Relaxed crystal structures

NdZnAsO (R-3m), relaxed in r2SCAN:
{"group": "R-3m", "cell": {"a": 4.049, "c": 31.697}, "sites": [["Nd", "6c", 0, 0, 0.3798], ["Zn", "6c", 0, 0, 0.1956], ["As", "6c", 0, 0, 0.1131], ["O", "6c", 0, 0, 0.3058]]}

MgZn2Te3 (Imm2), relaxed in r2SCAN:
{"group": "Imm2", "cell": {"a": 4.393, "b": 13.223, "c": 6.246}, "sites": [["Mg", "2a", 0, 0, 0], ["Zn", "4d", 0, 0.3311, 0.0003], ["Te", "2b", 0, 0.5, 0.2302], ["Te", "4d", 0, 0.1723, 0.2591]]}
